Relaxed structures from a DFT study of Ni on Hf's site in HfO2 (P21/c)

They can include metastable forms and reference structures, such as a clean host or a free molecule. Learned potentials proposed many of the starting structures, and made any amorphous part.

A periodic cell (Hf47NiO96, net moment 2 μB), relaxed in r2SCAN:
144
Lattice="-4.2421 10.3633 -5.2226 4.2421 10.3633 5.2226 11.0983 -5.1817 -5.2226" pbc="T T T"
Hf 7.691 7.559 -8.969
O 6.058 6.621 -8.136
O 6.689 9.117 -7.723
O 6.67 4.062 -7.631
O 8.479 1.735 -7.015
O 8.443 6.771 -7.017
O 3.376 6.898 -7.029
Hf 5.131 7.931 -6.773
Hf 5.137 2.861 -6.723
Hf -0.019 7.994 -6.743
Hf 7.299 0.223 -6.308
Hf 2.199 5.403 -6.306
Hf 2.215 10.562 -6.304
Hf 7.298 10.576 -6.313
O 9.024 -0.863 -6.038
O 3.897 4.297 -6.012
O 9.019 4.32 -6.004
Ni 7.394 5.249 -6.034
O 8.987 9.409 -6.009
O -1.196 9.499 -6.015
O 3.926 9.48 -6.028
O 10.879 -3.851 -5.396
O 5.832 6.416 -5.415
O 5.733 1.32 -5.333
O 10.854 1.341 -5.335
O 0.625 6.516 -5.329
O 10.86 6.522 -5.333
O 0.63 11.692 -5.325
O 5.751 11.686 -5.333
O 10.837 11.697 -5.334
O 6.225 3.797 -5.057
O 1.119 9.024 -5.105
O 6.223 8.992 -5.121
O 8.066 6.035 -4.464
O 8.056 0.884 -4.422
O 2.959 6.067 -4.424
O -2.178 11.238 -4.371
O 2.941 11.223 -4.401
O 8.06 11.222 -4.418
Hf 9.756 -0.213 -4.133
Hf 9.789 4.943 -4.127
Hf 4.68 4.954 -4.148
Hf -0.449 10.146 -4.126
Hf 4.662 10.136 -4.143
Hf 9.773 10.147 -4.122
Hf 9.79 15.376 -4.091
Hf 6.874 2.362 -3.683
Hf 11.988 2.366 -3.695
Hf 6.871 7.54 -3.738
Hf 11.986 7.55 -3.699
Hf 1.767 7.553 -3.698
Hf 1.77 12.732 -3.701
Hf 6.905 12.741 -3.683
Hf 11.982 12.771 -3.676
O 8.555 -1.671 -3.407
O 3.482 3.464 -3.405
O 8.593 3.468 -3.395
O -1.624 8.639 -3.414
O 3.479 8.644 -3.412
O 8.594 8.625 -3.427
O -1.651 13.814 -3.369
O 3.479 13.824 -3.417
O 8.629 13.834 -3.408
O 5.306 6.448 -2.759
O 5.303 1.252 -2.716
O 10.413 1.257 -2.721
O 0.183 6.448 -2.72
O 10.415 6.431 -2.73
O 0.174 11.626 -2.712
O 5.312 11.625 -2.729
O 10.421 11.644 -2.72
O 5.297 16.806 -2.72
O 5.785 -1.257 -2.496
O 0.677 3.935 -2.504
O 5.79 3.927 -2.473
O 10.92 3.913 -2.491
O 0.684 9.114 -2.495
O 5.805 9.104 -2.509
O 10.897 9.114 -2.502
O 0.68 14.286 -2.48
O 5.798 14.292 -2.496
O 2.5 1.718 -1.795
O 7.622 1.717 -1.783
O 12.738 1.696 -1.802
O 2.509 6.896 -1.803
O 7.63 6.866 -1.847
O 12.724 6.91 -1.807
O 2.496 12.092 -1.796
O 7.638 12.09 -1.803
O 2.5 17.278 -1.8
Hf -0.896 2.815 -1.542
Hf 4.223 2.803 -1.514
Hf 9.338 2.806 -1.51
Hf -0.908 7.995 -1.526
Hf 4.232 7.99 -1.528
Hf 9.329 7.981 -1.527
Hf -0.843 13.185 -1.51
Hf 4.226 13.175 -1.522
Hf 1.326 0.209 -1.098
Hf 1.322 5.405 -1.089
Hf 6.441 5.395 -1.088
Hf 11.559 5.395 -1.079
Hf 1.332 10.578 -1.087
Hf 6.45 10.593 -1.101
Hf 1.328 15.784 -1.081
O 3.029 4.294 -0.786
O 8.155 4.305 -0.793
O 13.277 4.319 -0.8
O 3.046 9.491 -0.809
O 8.149 9.476 -0.808
O 3.043 14.689 -0.809
O 4.866 6.507 -0.125
O 9.969 6.513 -0.117
O 4.869 11.697 -0.125
O 0.227 3.85 0.1
O 5.351 3.844 0.131
O 10.477 3.842 0.12
O 0.233 9.031 0.112
O 5.358 9.025 0.112
O 10.469 9.027 0.109
O 0.242 14.217 0.11
O 5.351 14.213 0.116
O 0.245 19.403 0.14
O 2.062 6.043 0.812
O 12.273 6.049 0.805
O 7.184 6.058 0.804
O 2.064 11.223 0.814
O 7.18 11.233 0.805
O 2.054 16.435 0.817
Hf 3.771 4.949 1.099
Hf 8.907 4.966 1.092
Hf 3.79 10.143 1.086
Hf 8.9 10.147 1.086
Hf 3.78 15.339 1.087
Hf 6.001 7.552 1.519
Hf 11.116 7.562 1.525
Hf 6.009 12.741 1.518
O 2.608 8.636 1.806
O 7.713 8.648 1.811
O 2.603 13.826 1.791
O 4.433 6.432 2.496
O 4.438 11.622 2.474
O 4.917 9.106 2.735
Hf 3.341 7.999 3.716

A periodic cell (Hf47NiO96, charge -1, net moment 1 μB), relaxed in r2SCAN:
144
Lattice="-4.2421 10.3633 -5.2226 4.2421 10.3633 5.2226 11.0983 -5.1817 -5.2226" pbc="T T T"
Hf 7.758 7.541 -8.933
O 6.178 6.434 -7.95
O 6.666 3.923 -7.715
O 6.672 9.109 -7.726
O 8.515 1.708 -7.037
O 3.387 6.913 -7.044
O 8.484 6.908 -7.023
Hf 5.088 2.827 -6.728
Hf 0 7.947 -6.711
Hf 5.098 7.988 -6.749
Hf 7.313 0.23 -6.308
Hf 7.31 5.388 -6.303
Hf 2.184 5.456 -6.271
Hf 2.188 10.541 -6.294
Hf 7.307 10.579 -6.311
O 9.026 -0.87 -6.028
O 3.906 4.323 -6.021
O 9.037 4.31 -6.028
O -1.173 9.486 -6.026
O 3.931 9.5 -6.033
O 9.027 9.499 -6.032
O 0.476 6.355 -5.516
O 10.86 1.325 -5.374
O 10.86 -3.85 -5.337
O 5.736 1.34 -5.331
O 5.742 6.52 -5.337
O 10.858 6.518 -5.337
O 0.633 11.675 -5.334
O 5.728 11.691 -5.335
O 10.845 11.696 -5.333
O 6.222 3.856 -5.105
O 1.123 8.919 -5.058
O 6.234 9.027 -5.108
O 8.054 0.879 -4.416
O 8.058 6.05 -4.412
O 2.878 6.069 -4.397
O -2.158 11.219 -4.407
O 2.931 11.216 -4.403
O 8.046 11.237 -4.41
Hf 9.777 -0.218 -4.145
Hf 4.572 5.015 -4.136
Hf 9.777 4.96 -4.134
Hf -0.402 10.091 -4.125
Hf 4.638 10.134 -4.137
Hf 9.768 10.151 -4.133
Hf 9.775 15.325 -4.136
Hf 6.855 2.383 -3.696
Hf 11.994 2.373 -3.706
Hf 6.874 7.547 -3.706
Hf 12.01 7.574 -3.698
Hf 1.759 12.732 -3.697
Hf 6.867 12.745 -3.691
Hf 11.993 12.731 -3.694
O 8.605 -1.715 -3.425
O 3.485 3.439 -3.419
O 8.587 3.459 -3.415
Ni 1.871 7.663 -3.416
O -1.642 8.648 -3.412
O 3.47 8.618 -3.398
O 8.593 8.641 -3.422
O -1.636 13.83 -3.429
O 3.482 13.821 -3.425
O 8.593 13.826 -3.414
O 0.298 6.536 -2.8
O 5.326 16.825 -2.777
O 5.293 1.247 -2.721
O 10.418 1.258 -2.738
O 5.309 6.446 -2.72
O 10.425 6.441 -2.733
O 0.188 11.637 -2.728
O 5.304 11.615 -2.727
O 10.417 11.624 -2.717
O 5.799 -1.263 -2.489
O 5.788 3.925 -2.486
O 10.903 3.922 -2.496
O 0.679 3.957 -2.509
O 5.786 9.109 -2.504
O 10.908 9.114 -2.496
O 0.68 9.162 -2.458
O 0.677 14.291 -2.501
O 5.785 14.302 -2.495
O 2.498 1.732 -1.79
O 7.601 1.71 -1.793
O 12.729 1.718 -1.808
O 2.515 6.939 -1.805
O 7.617 6.905 -1.802
O 12.733 6.912 -1.797
O 2.511 12.079 -1.81
O 7.611 12.097 -1.791
O 2.47 17.276 -1.803
Hf -0.886 2.819 -1.536
Hf 4.229 2.8 -1.522
Hf 9.322 2.8 -1.525
Hf -0.856 8.002 -1.547
Hf 4.247 8.007 -1.517
Hf 9.34 7.991 -1.528
Hf -0.891 13.168 -1.527
Hf 4.226 13.182 -1.518
Hf 1.351 0.212 -1.07
Hf 1.331 5.411 -1.133
Hf 6.439 5.394 -1.093
Hf 11.555 5.399 -1.098
Hf 1.334 10.595 -1.084
Hf 6.441 10.586 -1.088
Hf 1.328 15.755 -1.083
O 3.057 4.335 -0.833
O 8.161 4.314 -0.811
O 13.275 4.309 -0.811
O 3.056 9.501 -0.794
O 8.16 9.498 -0.813
O 3.002 14.628 -0.798
O 4.869 6.516 -0.117
O 9.989 6.514 -0.135
O 4.866 11.686 -0.115
O 0.256 3.848 0.099
O 5.352 3.838 0.116
O 10.474 3.843 0.112
O 0.249 9.024 0.127
O 5.371 9.03 0.116
O 10.47 9.032 0.114
O 0.231 14.211 0.116
O 5.358 14.178 0.112
O 0.247 19.386 0.116
O 7.177 6.04 0.811
O 12.301 6.048 0.797
O 2.077 6.068 0.774
O 2.073 11.234 0.826
O 7.175 11.223 0.815
O 2.063 16.409 0.811
Hf 3.786 4.968 1.081
Hf 8.909 4.965 1.092
Hf 3.793 10.149 1.095
Hf 8.896 10.133 1.1
Hf 3.839 15.387 1.058
Hf 6.012 7.553 1.53
Hf 11.126 7.555 1.51
Hf 6.002 12.734 1.52
O 2.61 8.641 1.806
O 7.728 8.631 1.803
O 2.621 13.839 1.805
O 4.415 6.437 2.491
O 4.438 11.627 2.5
O 4.924 9.111 2.728
Hf 3.357 7.986 3.699

A periodic cell (Hf47NiO96, charge -2, net moment 2 μB), relaxed in r2SCAN:
144
Lattice="-4.2421 10.3633 -5.2226 4.2421 10.3633 5.2226 11.0983 -5.1817 -5.2226" pbc="T T T"
Hf 7.724 7.497 -8.874
O 6.03 6.562 -8.088
O 6.65 3.942 -7.767
O 6.664 9.131 -7.718
O 8.484 1.727 -7.025
O 3.35 6.921 -7.014
O 8.436 6.897 -7.014
Hf 5.143 2.867 -6.753
Hf 5.141 7.929 -6.743
Hf -0.023 7.986 -6.749
Hf 7.311 0.226 -6.314
Hf 2.198 5.405 -6.305
Hf 2.216 10.569 -6.305
Hf 7.304 10.583 -6.312
Ni 7.423 5.305 -6.126
O 9.033 -0.868 -6.036
O 3.906 4.321 -6.035
O 9.107 4.296 -6.013
O -1.182 9.502 -6.046
O 3.929 9.487 -6.027
O 9.037 9.521 -6.036
O 10.869 -3.867 -5.377
O 5.737 1.324 -5.344
O 10.854 1.336 -5.331
O 0.614 6.517 -5.336
O 5.683 6.538 -5.296
O 10.863 6.515 -5.328
O 0.632 11.699 -5.337
O 5.736 11.7 -5.334
O 10.843 11.713 -5.33
O 6.222 3.812 -5.099
O 1.12 9.02 -5.108
O 6.254 9.039 -5.113
O 8.054 0.874 -4.42
O 2.924 6.034 -4.402
O -2.17 11.217 -4.427
O 2.934 11.218 -4.398
O 8.05 11.237 -4.407
O 8.065 6.049 -4.337
Hf 4.705 4.985 -4.17
Hf 9.749 4.959 -4.153
Hf 9.77 -0.229 -4.125
Hf -0.456 10.141 -4.134
Hf 4.665 10.135 -4.143
Hf 9.774 10.15 -4.13
Hf 9.79 15.353 -4.11
Hf 6.872 2.377 -3.712
Hf 11.988 2.378 -3.698
Hf 1.763 7.545 -3.694
Hf 6.876 7.53 -3.733
Hf 11.984 7.556 -3.7
Hf 1.75 12.736 -3.692
Hf 6.887 12.743 -3.689
Hf 11.97 12.78 -3.684
O 8.554 -1.682 -3.414
O 8.599 3.44 -3.413
O 3.495 3.461 -3.427
O -1.609 8.618 -3.44
O 3.486 8.628 -3.42
O 8.601 8.643 -3.426
O -1.641 13.809 -3.42
O 3.481 13.814 -3.43
O 8.573 13.85 -3.42
O 5.305 1.258 -2.729
O 10.413 1.264 -2.723
O 0.203 6.419 -2.726
O 5.301 6.439 -2.705
O 10.426 6.447 -2.718
O 0.187 11.609 -2.723
O 5.302 11.627 -2.728
O 10.414 11.622 -2.722
O 5.291 16.803 -2.725
O 5.781 -1.25 -2.496
O 0.687 3.919 -2.493
O 5.805 3.933 -2.494
O 10.909 3.926 -2.496
O 0.693 9.105 -2.5
O 5.793 9.119 -2.503
O 10.913 9.111 -2.494
O 0.672 14.279 -2.496
O 5.784 14.297 -2.496
O 2.512 1.73 -1.808
O 7.612 1.726 -1.787
O 12.724 1.739 -1.792
O 2.499 6.911 -1.784
O 7.597 6.931 -1.778
O 12.735 6.908 -1.799
O 2.499 12.091 -1.797
O 7.625 12.104 -1.798
O 2.489 17.271 -1.795
Hf -0.881 2.807 -1.517
Hf 4.231 2.815 -1.533
Hf 9.335 2.809 -1.523
Hf -0.896 8.005 -1.513
Hf 4.232 7.991 -1.525
Hf 9.331 7.989 -1.529
Hf -0.976 13.123 -1.526
Hf 4.219 13.173 -1.526
Hf 1.332 0.22 -1.102
Hf 1.321 5.393 -1.078
Hf 6.436 5.407 -1.088
Hf 11.552 5.403 -1.087
Hf 1.319 10.575 -1.084
Hf 6.452 10.596 -1.103
Hf 1.303 15.753 -1.08
O 3.049 4.315 -0.806
O 8.16 4.325 -0.815
O 13.273 4.322 -0.814
O 3.061 9.511 -0.82
O 8.166 9.509 -0.818
O 3.04 14.684 -0.818
O 4.862 6.517 -0.102
O 9.961 6.516 -0.117
O 4.876 11.702 -0.124
O 0.236 3.835 0.12
O 5.358 3.847 0.116
O 10.466 3.847 0.113
O 0.304 9.025 0.122
O 5.367 9.026 0.108
O 10.468 9.025 0.111
O 0.238 14.213 0.125
O 5.347 14.212 0.113
O 0.258 19.4 0.088
O 2.062 6.037 0.825
O 7.17 6.037 0.822
O 12.262 6.044 0.806
O 2.078 11.235 0.812
O 7.177 11.224 0.812
O 2.049 16.406 0.816
Hf 3.78 4.946 1.105
Hf 8.902 4.967 1.087
Hf 3.796 10.149 1.079
Hf 8.905 10.15 1.083
Hf 3.771 15.335 1.089
Hf 5.997 7.551 1.526
Hf 11.123 7.561 1.529
Hf 6.019 12.751 1.518
O 2.625 8.636 1.794
O 7.724 8.63 1.789
O 2.616 13.816 1.8
O 4.424 6.432 2.505
O 4.445 11.621 2.48
O 4.93 9.108 2.713
Hf 3.349 8.002 3.705
